Relaxed crystal structures

Cu2MnGeTe4 (I-42m), relaxed in r2SCAN:
{"group": "I-42m", "cell": {"a": 6.109, "c": 11.949}, "sites": [["Mn", "2a", 0, 0, 0], ["Ge", "2b", 0, 0, 0.5], ["Cu", "4d", 0, 0.5, 0.25], ["Te", "8i", 0.257, 0.257, 0.1341]]}

Cs10Cu5O8 (I4/m), relaxed in r2SCAN:
{"group": "I4/m", "cell": {"a": 13.271, "c": 8.217}, "sites": [["Cu", "2a", 0, 0, 0], ["Cu", "8h", 0.2694, 0.9052, 0], ["O", "8h", 0.1464, 0.966, 0], ["O", "8h", 0.3932, 0.8602, 0], ["Cs", "16i", 0.2023, 0.0998, 0.2518], ["Cs", "4d", 0, 0.5, 0.25]]}

CsCuO (P4/mmm), relaxed in r2SCAN:
{"group": "P4/mmm", "cell": {"a": 4.457, "c": 3.583}, "sites": [["Cs", "1a", 0, 0, 0], ["Cu", "1d", 0.5, 0.5, 0.5], ["O", "1c", 0.5, 0.5, 0]]}

Cs3CuOTe (P21/m), relaxed in r2SCAN:
{"group": "P2_1/m", "cell": {"a": 10.1, "b": 5.389, "c": 9.835, "beta": 118.88}, "sites": [["Cu", "2a", 0, 0, 0], ["O", "2e", 0.8715, 0.25, 0.8951], ["Cs", "2e", 0.3637, 0.25, 0.2877], ["Cs", "2e", 0.6973, 0.25, 0.0681], ["Cs", "2e", 0.9144, 0.25, 0.6177], ["Te", "2e", 0.3313, 0.25, 0.6686]]}

Cs18Cu5O6Te6 (P1), relaxed in r2SCAN:
{"group": "P1", "cell": {"a": 11.375, "b": 11.156, "c": 11.428, "alpha": 99.41, "beta": 101.21, "gamma": 98.96}, "sites": [["Cu", "1a", 0.0071, 0.0038, 0.989], ["Cu", "1a", 0.218, 0.2106, 0.203], ["Cu", "1a", 0.4146, 0.4082, 0.3883], ["Cu", "1a", 0.6023, 0.5992, 0.5741], ["Cu", "1a", 0.7911, 0.795, 0.776], ["O", "1a", 0.9337, 0.9629, 0.1121], ["O", "1a", 0.1508, 0.1249, 0.0506], ["O", "1a", 0.2779, 0.2917, 0.3585], ["O", "1a", 0.5513, 0.5252, 0.4153], ["O", "1a", 0.656, 0.6746, 0.7317], ["O", "1a", 0.9241, 0.9164, 0.8317], ["Cs", "1a", 0.15, 0.0783, 0.7696], ["Cs", "1a", 0.5069, 0.4238, 0.1146], ["Cs", "1a", 0.8147, 0.7359, 0.4255], ["Cs", "1a", 0.7794, 0.1431, 0.075], ["Cs", "1a", 0.1162, 0.474, 0.4002], ["Cs", "1a", 0.4604, 0.824, 0.7408], ["Cs", "1a", 0.0837, 0.7839, 0.1536], ["Cs", "1a", 0.3974, 0.1108, 0.4791], ["Cs", "1a", 0.7452, 0.4579, 0.8137], ["Cs", "1a", 0.0152, 0.0859, 0.3613], ["Cs", "1a", 0.3572, 0.4398, 0.7094], ["Cs", "1a", 0.7151, 0.7812, 0.0517], ["Cs", "1a", 0.3873, 0.0209, 0.0751], ["Cs", "1a", 0.732, 0.3552, 0.4161], ["Cs", "1a", 0.065, 0.7031, 0.7645], ["Cs", "1a", 0.1047, 0.3836, 0.0034], ["Cs", "1a", 0.4262, 0.7263, 0.3377], ["Cs", "1a", 0.7757, 0.0725, 0.6845], ["Te", "1a", 0.3443, 0.6692, -0.0088], ["Te", "1a", 0.6581, 0.0057, 0.3363], ["Te", "1a", 1.0061, 0.3476, 0.6612], ["Te", "1a", 0.8506, 0.4988, 0.1567], ["Te", "1a", 0.171, 0.8273, 0.5009], ["Te", "1a", 0.5058, 0.1797, 0.828]]}

Cs18Cu7O8Te5 (P1), relaxed in r2SCAN:
{"group": "P1", "cell": {"a": 11.363, "b": 11.244, "c": 11.456, "alpha": 96.59, "beta": 99.83, "gamma": 96.25}, "sites": [["Cu", "1a", 0.3313, 0.6686, 0], ["Cu", "1a", 0.1045, 0.1136, 0.1165], ["Cu", "1a", 0.2683, 0.2849, 0.2818], ["Cu", "1a", 0.4343, 0.4571, 0.4489], ["Cu", "1a", 0.5996, 0.6255, 0.6202], ["Cu", "1a", 0.779, 0.7805, 0.7869], ["Cu", "1a", 0.9441, 0.9427, 0.954], ["O", "1a", 0.4262, 0.7978, 0.0628], ["O", "1a", 0.2507, 0.534, 0.9283], ["O", "1a", 0.9759, 1.0027, 0.1108], ["O", "1a", 0.3075, 0.3433, 0.4383], ["O", "1a", 0.6402, 0.6833, 0.7771], ["O", "1a", 0.2308, 0.228, 0.1252], ["O", "1a", 0.5639, 0.5692, 0.4637], ["O", "1a", 0.9167, 0.8811, 0.7984], ["Cs", "1a", 0.1361, 0.0607, 0.7754], ["Cs", "1a", 0.441, 0.4042, 0.0847], ["Cs", "1a", 0.8106, 0.7346, 0.4554], ["Cs", "1a", 0.7755, 0.1603, 0.0898], ["Cs", "1a", 0.0998, 0.4872, 0.4128], ["Cs", "1a", 0.4367, 0.8228, 0.7764], ["Cs", "1a", 0.0715, 0.7768, 0.167], ["Cs", "1a", 0.4006, 0.1145, 0.5003], ["Cs", "1a", 0.7227, 0.4498, 0.8296], ["Cs", "1a", 0.0092, 0.0937, 0.3895], ["Cs", "1a", 0.3198, 0.421, 0.7157], ["Cs", "1a", 0.6765, 0.784, 0.0654], ["Cs", "1a", 0.4025, 0.0401, 0.1109], ["Cs", "1a", 0.7082, 0.363, 0.422], ["Cs", "1a", 0.0664, 0.6724, 0.7731], ["Cs", "1a", 0.0728, 0.3868, -0.0002], ["Cs", "1a", 0.4372, 0.7423, 0.3293], ["Cs", "1a", 0.76, 0.0616, 0.6897], ["Te", "1a", 0.6706, 0.0154, 0.3533], ["Te", "1a", 0.9755, 0.3329, 0.6589], ["Te", "1a", 0.8238, 0.5104, 0.1692], ["Te", "1a", 0.1722, 0.8295, 0.5071], ["Te", "1a", 0.4977, 0.1682, 0.8383]]}

Cs18Cu5O6Te6 (P1), relaxed in r2SCAN:
{"group": "P1", "cell": {"a": 11.431, "b": 11.16, "c": 11.617, "alpha": 96.56, "beta": 99.84, "gamma": 96.15}, "sites": [["Cu", "1a", 0.018, 0.018, 0.018], ["Cu", "1a", 0.1679, 0.1679, 0.1652], ["Cu", "1a", 0.8673, 0.8708, 0.8706], ["Cu", "1a", 0.3063, 0.3107, 0.3213], ["Cu", "1a", 0.7227, 0.7258, 0.7184], ["O", "1a", 0.0394, 0.0638, 0.1748], ["O", "1a", -0.0022, 0.9732, 0.8617], ["O", "1a", 0.2979, 0.2747, 0.1629], ["O", "1a", 0.7368, 0.7691, 0.8761], ["O", "1a", 0.3185, 0.349, 0.4736], ["O", "1a", 0.6924, 0.6691, 0.57], ["Cs", "1a", 0.2118, 0.1322, 0.8305], ["Cs", "1a", 0.7336, 0.8244, 0.127], ["Cs", "1a", 0.5193, 0.4423, 0.1444], ["Cs", "1a", 0.396, 0.47, 0.7107], ["Cs", "1a", 0.8884, 0.8058, 0.4986], ["Cs", "1a", 0.0782, 0.1588, 0.4501], ["Cs", "1a", 0.8324, 0.2108, 0.1421], ["Cs", "1a", 0.1244, 0.7486, 0.8201], ["Cs", "1a", 0.1507, 0.5321, 0.4602], ["Cs", "1a", 0.7611, 0.436, 0.5006], ["Cs", "1a", 0.5081, 0.879, 0.82], ["Cs", "1a", 0.4531, 0.0762, 0.1475], ["Cs", "1a", 0.1295, 0.8311, 0.2286], ["Cs", "1a", 0.8263, 0.1257, 0.7317], ["Cs", "1a", 0.4568, 0.1526, 0.5417], ["Cs", "1a", 0.5129, 0.7685, 0.4214], ["Cs", "1a", 0.7949, 0.5126, 0.896], ["Cs", "1a", 0.1508, 0.4572, 0.0645], ["Te", "1a", 0.3864, 0.7292, 0.0693], ["Te", "1a", 0.5635, 0.2284, 0.8806], ["Te", "1a", 0.7201, 0.0719, 0.3944], ["Te", "1a", 0.2414, 0.8767, 0.5637], ["Te", "1a", 0.05, 0.4024, 0.7278], ["Te", "1a", 0.8808, 0.555, 0.2296]]}

Cs18Cu5O6Te6 (P-1), relaxed in r2SCAN:
{"group": "P-1", "cell": {"a": 9.971, "b": 16.982, "c": 9.585, "alpha": 89.98, "beta": 117.7, "gamma": 91.76}, "sites": [["Cu", "1a", 0, 0, 0], ["Cu", "2i", 0.0102, 0.1469, 1.0048], ["Cu", "2i", 0.0107, 0.2915, 1.0031], ["O", "2i", 0.8661, 0.0731, 0.8892], ["O", "2i", 0.1533, 0.221, 0.1192], ["O", "2i", 0.8809, 0.3619, 0.8983], ["Cs", "2i", 0.3727, 0.0836, 0.2891], ["Cs", "2i", 0.3832, 0.4012, 0.2892], ["Cs", "2i", 0.3663, 0.7517, 0.2902], ["Cs", "2i", 0.6939, 0.0843, 0.0676], ["Cs", "2i", 0.7238, 0.4167, 0.0624], ["Cs", "2i", 0.6848, 0.7518, 0.0731], ["Cs", "2i", 0.9073, 0.0864, 0.6065], ["Cs", "2i", 0.9139, 0.4174, 0.6354], ["Cs", "2i", 0.9019, 0.7536, 0.6044], ["Te", "2i", 0.3271, 0.081, 0.671], ["Te", "2i", 0.3377, 0.42, 0.667], ["Te", "2i", 0.3192, 0.7471, 0.6724]]}
